Relaxed crystal structures

VS (P63/mmc), no spin, relaxed in r2SCAN:
{"group": "P6_3/mmc", "cell": {"a": 3.174, "c": 6.065}, "sites": [["V", "2a", 0, 0, 0], ["S", "2c", "1/3", "2/3", 0.25]]}

FePd2Au (I4/mmm), relaxed in r2SCAN:
{"group": "I4/mmm", "cell": {"a": 3.984, "c": 7.569}, "sites": [["Fe", "2a", 0, 0, 0], ["Au", "2b", 0, 0, 0.5], ["Pd", "4d", 0, 0.5, 0.25]]}

FePt2Cu (I4/mmm), relaxed in r2SCAN:
{"group": "I4/mmm", "cell": {"a": 3.933, "c": 7.08}, "sites": [["Fe", "2a", 0, 0, 0], ["Pt", "4d", 0, 0.5, 0.25], ["Cu", "2b", 0, 0, 0.5]]}

FePt2Cu (P4/mmm), relaxed in r2SCAN:
{"group": "P4/mmm", "cell": {"a": 2.762, "c": 7.179}, "sites": [["Fe", "1a", 0, 0, 0], ["Pt", "2h", 0.5, 0.5, 0.2495], ["Cu", "1b", 0, 0, 0.5]]}
